Relaxed surfaces of Al9InMg5Te20 (I-4)

Miller indices refer to the conventional cell with roughly a = 13.9 Å, c = 11.8 Å. A slab's termination, or an adsorbate's site, needn't be the most stable one. Unless it was free, the lattice is the bulk crystal's, which may come from another functional.

A (121) slab (18 Al, 2 In, 10 Mg and 40 Te atoms), relaxed in r2SCAN+rVV10 with the first 30 atoms held:
70
Lattice="11.4611 0 0 2.3174 18.0889 0 0 0 24.0177" pbc="T T F"
Te 5.333 0.408 9.883
Te 3.894 7.637 9.919
Te 8.994 11.213 9.936
Te 2.602 14.863 9.895
Te 10.423 3.992 10.068
Mg 5.426 3.117 10.594
Mg 10.475 6.74 10.552
Mg 4.022 10.346 10.579
Mg 9.094 13.937 10.559
Mg 2.683 17.579 10.571
Te 6.579 14.953 11.211
Te 9.253 0.33 11.286
Te 2.878 3.97 11.35
Te 7.895 7.546 11.286
Te 1.472 11.237 11.304
Te 7.196 3.511 12.722
Te 12.23 7.181 12.679
Te 5.853 10.612 12.668
Te 10.807 14.386 12.73
Te 4.412 17.995 12.733
Al 2.053 2.465 13.341
Al 7.109 6.073 13.316
Al 12.145 9.73 13.311
In 5.731 13.327 13.32
Al 10.758 16.949 13.311
Te 4.651 6.847 13.834
Te 3.115 14.166 13.834
Te 8.308 17.762 13.82
Te 11.079 3.293 13.883
Te 9.703 10.535 13.866
Te 8.654 0.898 7
Te 5.886 15.599 7.033
Te 2.165 4.704 7.104
Te 7.225 8.327 7.101
Te 12.326 11.925 7.09
In 8.557 3.301 8.225
Te 6.095 4.54 8.219
Te 11.288 8.136 8.215
Te 9.948 15.304 8.226
Te 1.231 0.913 8.263
Al 2.087 6.913 8.306
Al 7.161 10.522 8.331
Te 4.909 11.763 8.255
Al 12.23 14.122 8.315
Al 5.811 17.774 8.301
Al 5.12 14.269 9.141
Al 1.427 3.39 9.237
Al 6.402 6.992 9.185
Al 11.503 10.612 9.182
Al 10.146 17.795 9.155
Al 6.142 2.175 14.803
Al 11.222 5.829 14.78
Al 4.787 9.36 14.779
Al 3.368 16.65 14.814
Al 9.863 13.04 14.86
Te 3.614 2.682 15.424
Te 8.686 6.329 15.386
Te 2.268 9.934 15.379
Te 12.301 17.205 15.406
Te 7.371 13.574 15.565
Mg 9.636 1.834 15.727
Mg 3.261 5.402 15.729
Mg 8.296 9.043 15.71
Mg 6.946 16.297 15.73
Mg 1.912 12.642 15.78
Te 1.022 6.19 16.939
Te 6.041 9.755 16.936
Te 7.391 2.55 16.965
Te 11.139 13.375 17.016
Te 4.669 16.965 16.955

A (120) slab (36 Al, 4 In, 20 Mg and 80 Te atoms), relaxed in r2SCAN+rVV10:
140
Lattice="11.8207 0 0 0 31.0523 0 0 0 27.0603" pbc="T T F"
Te 1.609 4.826 6.914
Te 10.416 7.662 7.043
Te 1.547 23.49 7.032
Te 1.572 29.755 7.01
Te 1.554 11.201 7.067
Te 1.545 17.287 7.071
Te 10.211 1.489 7.204
Te 10.268 13.964 7.333
Te 10.284 20.113 7.333
Te 10.316 26.333 7.264
Al 0.123 6.128 8.478
Al 0.034 31.025 8.549
Al 0.081 24.779 8.624
Al 0.108 12.478 8.689
Al 0.075 18.562 8.672
Mg 2.473 3.461 9.004
Mg 2.447 28.282 9.035
In 9.401 8.976 9.143
Mg 2.416 9.76 9.114
Mg 2.506 15.942 9.135
Mg 2.431 22.099 9.101
Al 9.339 2.711 9.201
Al 9.376 27.527 9.244
Al 9.34 15.16 9.314
Al 9.368 21.332 9.31
Te 7.13 7.767 10.236
Te 7.265 26.391 10.242
Te 7.225 1.621 10.259
Te 10.468 4.709 10.287
Te 7.207 14.059 10.314
Te 7.227 20.267 10.327
Te 4.662 29.49 10.265
Te 1.147 1.536 10.433
Te 4.55 4.72 10.416
Te 1.302 7.61 10.418
Te 10.543 23.274 10.446
Te 4.517 23.398 10.443
Te 10.492 29.514 10.363
Te 4.538 10.994 10.469
Te 10.64 10.965 10.52
Te 10.503 17.083 10.486
Te 4.6 17.204 10.497
Te 1.27 26.289 10.524
Te 1.334 13.944 10.605
Te 1.317 20.053 10.552
In 2.976 0.018 11.874
Al 2.958 6.22 11.895
Mg 8.79 6.225 11.925
Al 5.923 3.133 12.012
Al 5.872 9.3 11.985
Mg 8.799 12.439 11.995
Al 2.997 12.489 12.004
Mg 8.785 18.626 12.041
Al 2.994 18.665 11.995
Al 5.87 21.79 12.033
Mg 8.81 24.805 11.991
Al 2.948 24.885 11.958
Al 5.919 27.915 11.951
Mg 8.785 31.029 11.955
Al 5.903 15.555 12.084
Te 1.345 4.669 13.309
Te 1.387 10.956 13.436
Te 1.404 17.096 13.413
Te 1.357 23.363 13.432
Te 1.256 29.426 13.387
Te 10.444 1.635 13.507
Te 4.501 7.623 13.484
Te 10.479 7.876 13.466
Te 10.55 20.272 13.481
Te 4.519 26.308 13.496
Te 4.64 1.464 13.58
Te 7.314 4.641 13.648
Te 7.297 10.78 13.624
Te 4.569 13.861 13.595
Te 10.412 14.114 13.576
Te 4.533 20.101 13.553
Te 10.43 26.481 13.564
Te 7.267 29.425 13.628
Te 7.166 23.363 13.673
Te 7.255 17.067 13.751
Mg 2.875 3.11 15.02
Al 11.813 6.182 14.976
Al 0.013 18.604 15.048
Al 11.78 30.999 15.027
Al 8.905 3.071 15.065
Al 8.908 9.247 15.057
Mg 2.888 9.298 15.065
Al 11.783 12.437 15.076
Mg 2.88 15.512 15.135
Mg 2.875 21.76 15.105
Al 0.009 24.874 15.109
Al 8.858 27.904 15.102
Mg 2.899 27.984 15.069
Al 8.868 15.517 15.165
In 8.886 21.719 15.186
Te 7.227 1.684 16.509
Te 7.244 7.793 16.456
Te 4.73 10.772 16.541
Te 7.18 26.499 16.536
Te 10.511 4.533 16.563
Te 4.593 4.654 16.574
Te 10.449 10.743 16.592
Te 7.212 14.126 16.642
Te 10.46 17.016 16.644
Te 7.058 20.2 16.627
Te 10.427 29.391 16.617
Te 4.632 29.515 16.614
Te 1.316 1.469 16.733
Te 1.297 7.677 16.746
Te 4.581 23.275 16.698
Te 1.219 13.97 16.825
Te 4.557 17.027 16.773
Te 1.315 20.116 16.802
Te 10.572 23.299 16.795
Te 1.354 26.398 16.818
Al 3.43 6.577 17.746
Al 3.458 0.405 17.751
Al 3.465 25.262 17.816
Mg 8.417 5.795 17.925
Mg 8.326 11.977 17.947
In 3.49 12.761 17.917
Al 3.428 19.026 17.86
Mg 8.358 24.507 18.025
Mg 8.341 30.69 17.959
Mg 8.383 18.276 18.056
Al 5.985 3.175 18.388
Al 6.019 9.259 18.371
Al 5.991 28.01 18.436
Al 5.944 21.764 18.511
Al 6.034 15.609 18.582
Te 4.374 1.624 19.727
Te 4.358 7.773 19.727
Te 4.406 26.456 19.797
Te 4.301 20.248 19.857
Te 7.455 4.45 19.99
Te 7.465 10.536 19.993
Te 4.506 14.074 20.017
Te 7.457 29.299 20.029
Te 7.519 16.911 20.146
Te 7.482 23.034 20.051

A (110) slab (18 Al, 2 In, 10 Mg and 40 Te atoms), relaxed in r2SCAN+rVV10 with the first 38 atoms held:
70
Lattice="11.4611 0 0 -5.3653 10.1277 0 0 0 33.8996" pbc="T T F"
Te 6.614 1.314 12.016
Al 3.048 5.064 12.08
Te -1.936 6.459 12.144
Al 7.09 6.058 13.049
Te 1.947 7.273 13
Mg 4.034 1.035 13.07
Te -0.846 2.131 13.115
Te 6.266 8.403 13.904
Al 8.15 2.026 14.033
Te 3.153 3.454 14.162
Te 7.049 4.239 14.948
Al 0.703 3.047 15.03
Mg 3.717 8.097 15.002
Te -1.279 9.118 14.968
Te -0.109 5.38 15.933
Al -3.707 9.096 15.962
Te 8.346 0.426 16.102
Te 0.654 1.21 16.91
In 5.731 0 16.99
Mg -2.683 5.064 16.99
Te 3.811 6.208 17.069
Te 4.882 2.51 17.878
Al 1.36 6.047 18.018
Te -3.608 7.486 18.046
Al 5.412 7.112 18.949
Mg 2.367 2.012 18.977
Te 8.859 3.149 19.031
Te 0.242 8.202 19.011
Te 4.624 9.467 19.817
Al 6.388 3.086 19.946
Te 1.444 4.407 20.076
Al -1.013 4.038 20.93
Te 5.327 5.314 20.864
Mg 2.074 9.112 20.909
Te 2.467 0.062 20.979
Te -1.799 6.377 21.836
Al 0 0 21.899
Te 6.478 1.396 21.963
Te 0.609 1.446 7.045
In -0.895 4.961 7.295
Te 4.571 2.851 7.684
Te -3.239 7.323 7.918
Al 10.177 1.298 8.693
Al 2.357 2.297 8.787
Te 8.626 3.244 9.039
Te 0.532 8.443 9.088
Mg 5.987 7.106 9.391
Mg 5.152 0.984 9.466
Te 1.462 4.467 10.033
Al -1.963 8.077 10.015
Te 4.526 9.342 10.185
Te 2.534 0.38 10.785
Mg -1.106 4.024 11.112
Al 2.063 9.046 11.125
Te 5.522 5.059 11.155
Te 2.214 6.967 22.687
Te 10.295 2.188 22.783
Al 4.105 0.923 22.881
Mg 7.09 6.106 23.036
Al -0.14 6.833 23.873
Te 3.18 3.094 23.981
Te 6.003 8.595 24.007
Mg 0.54 3.486 24.538
Al 3.43 8.022 24.74
Te -0.641 9.317 24.864
Te 7.263 4.223 24.979
Al 4.855 4.629 25.308
Te 1.954 10.105 25.484
Te -0.421 5.472 25.976
Te 3.715 6.387 26.716

A (122) slab (45 Al, 5 In, 25 Mg and 100 Te atoms), relaxed in r2SCAN+rVV10 with the first 35 atoms held:
175
Lattice="18.2367 0 0 -7.6619 29.1962 0 0 0 23.3516" pbc="T T F"
Te 11.274 0.93 11.537
Te 13.426 6.703 11.505
Te -2.74 12.605 11.518
Te -0.762 18.351 11.451
Te 1.484 24.255 11.47
Te -6.747 27.303 11.549
Al 9.789 3.103 11.634
Te 3.042 3.799 11.65
Al 13.81 1.603 11.694
Te 7.313 2.204 11.724
Mg 5.746 4.524 11.671
Al 15.944 7.436 11.675
Te 9.423 8.055 11.708
Al 11.929 8.863 11.664
Te 5.157 9.685 11.711
Mg 7.861 10.38 11.693
Te 1.391 11.215 11.739
Al -0.207 13.3 11.658
Al 14.006 14.769 11.72
Te 7.288 15.466 11.655
Mg 9.986 16.22 11.652
In 1.915 19.122 11.671
Te -4.649 19.689 11.731
Al -2.164 20.557 11.668
Te 9.352 21.36 11.652
Mg 12.067 22.03 11.674
Al 4.014 24.953 11.658
Al 0 26.421 11.671
Mg -4.015 27.859 11.666
Te -0.699 5.347 11.796
Te 3.636 16.923 11.784
Te 5.575 22.841 11.784
Te -2.476 25.526 11.767
Te 7.709 28.685 11.793
Te 11.534 13.911 11.9
Te 11.642 0.808 6.729
Te 13.679 6.639 6.679
Te -2.411 12.491 6.724
Te -0.281 18.299 6.732
Te 1.883 24.214 6.668
Te -0.773 5.185 7.146
Te 11.48 13.896 7.078
Te 7.266 2.001 7.219
Te 9.321 7.959 7.233
Te 1.455 11.109 7.188
Te 3.591 16.939 7.222
Te -4.65 19.558 7.225
Te 5.75 22.798 7.206
Te 7.846 28.622 7.227
Te -2.508 25.415 7.267
Te -6.361 27.069 7.323
Te 3.637 3.57 7.356
Te 5.446 9.509 7.377
Te 7.591 15.358 7.398
Te 9.751 21.212 7.392
Al 15.801 7.08 7.825
Mg 14.026 14.273 7.797
Al 1.857 18.822 7.812
Al 3.994 24.649 7.836
Al 13.758 1.275 7.875
Mg 9.812 2.527 7.856
Mg 11.889 8.341 7.872
Al -0.287 12.961 7.852
Mg -2.098 20.013 7.889
Mg 0.054 25.875 7.886
In 1.869 5.492 7.991
Al 3.89 11.348 8.063
Al 6.027 17.187 8.095
Al 8.186 23.045 8.074
Al 10.301 28.88 8.05
Te 4.31 0.015 9.335
Te 8.346 11.677 9.28
Te 10.585 17.582 9.306
Al 6.826 0.866 9.43
Te 6.373 5.942 9.359
Al 8.906 6.755 9.407
In 11.018 12.595 9.395
Al 13.118 18.403 9.413
Te 2.317 20.786 9.391
Te -5.505 23.443 9.355
Al -2.967 24.239 9.446
Al 2.983 2.235 9.478
Al 5 8.139 9.542
Te -1.887 8.942 9.516
Mg 0.811 9.611 9.533
Al 7.072 13.918 9.498
Te 0.174 14.855 9.527
Al 9.233 19.787 9.501
Mg 5.037 21.288 9.528
Al 11.399 25.665 9.458
Te 4.447 26.513 9.544
Te 0.373 1.578 9.608
Te 14.212 3.151 9.571
Mg 16.918 3.785 9.563
Te 10.488 4.598 9.593
Te 12.714 10.323 9.64
Mg 2.891 15.437 9.551
Mg 7.158 27.122 9.557
Te 4.495 13.185 9.703
Te -3.565 16.242 9.659
Te 6.656 19.041 9.712
Te -1.424 22.065 9.66
Te 8.822 24.909 9.668
Te 0.742 27.92 9.658
Te 2.45 7.404 9.84
Te 0.001 1.703 13.502
Te 8.346 25.007 13.484
Te 2.153 7.606 13.603
Te 4.294 13.35 13.564
Te 6.373 19.284 13.581
Te 10.003 4.691 13.713
Al 2.506 2.324 13.765
Al 4.671 8.174 13.813
Te 12.128 10.406 13.782
Al 6.793 13.998 13.787
Te -3.993 16.307 13.84
Al 8.885 19.878 13.784
Te -1.872 22.065 13.801
In 10.994 25.696 13.805
Te 0.207 27.97 13.787
Te 4.255 0.339 13.878
Te 14.283 2.903 13.919
Al 16.718 3.901 13.914
Mg 12.808 5.303 13.922
Te 6.358 6.133 13.926
Te -1.815 8.78 13.882
Al 0.613 9.806 13.898
Mg 14.916 11.161 13.92
Te 8.531 11.998 13.915
Te 0.297 14.607 13.874
Al 2.757 15.545 13.91
Mg -1.198 16.989 13.934
Te 10.606 17.867 13.874
Mg 0.915 22.864 13.916
Te -5.376 23.588 13.915
Te 4.462 26.251 13.89
Al 6.905 27.236 13.917
Mg 3.015 28.646 13.924
Al 4.841 21.476 13.985
Te 2.41 20.494 14.057
Mg 5.452 17.416 15.345
Al 5.479 4.258 15.449
Mg 1.156 5.769 15.355
Al 11.59 8.477 15.423
Al 7.703 10.082 15.412
Mg 3.364 11.564 15.407
Al 13.682 14.358 15.449
Al 9.807 15.959 15.398
Al -2.393 20.135 15.447
Al 11.971 21.703 15.404
Al -0.336 26.044 15.43
Mg 9.666 29.145 15.395
In 9.458 2.647 15.498
Mg 7.585 23.279 15.45
Al -4.21 27.686 15.464
Te 2.995 3.731 15.974
Te 5.237 9.552 16.03
Te 7.335 15.416 15.979
Te 9.48 21.253 15.995
Te 0.899 10.952 16.138
Te 3.039 16.695 16.148
Te -1.245 5.026 16.164
Te 13.139 6.733 16.225
Te -3.032 12.581 16.232
Te -0.794 18.422 16.22
Te 5.161 22.599 16.233
Te 1.206 24.291 16.222
Te -6.659 27.219 16.155
Te 7.271 28.322 16.176
Te 11.14 0.755 16.27
Te 9.22 8.381 16.451
Te 11.328 14.313 16.518
Te -4.764 20.002 16.471
Te -2.696 25.965 16.477
Te 6.931 2.614 16.635
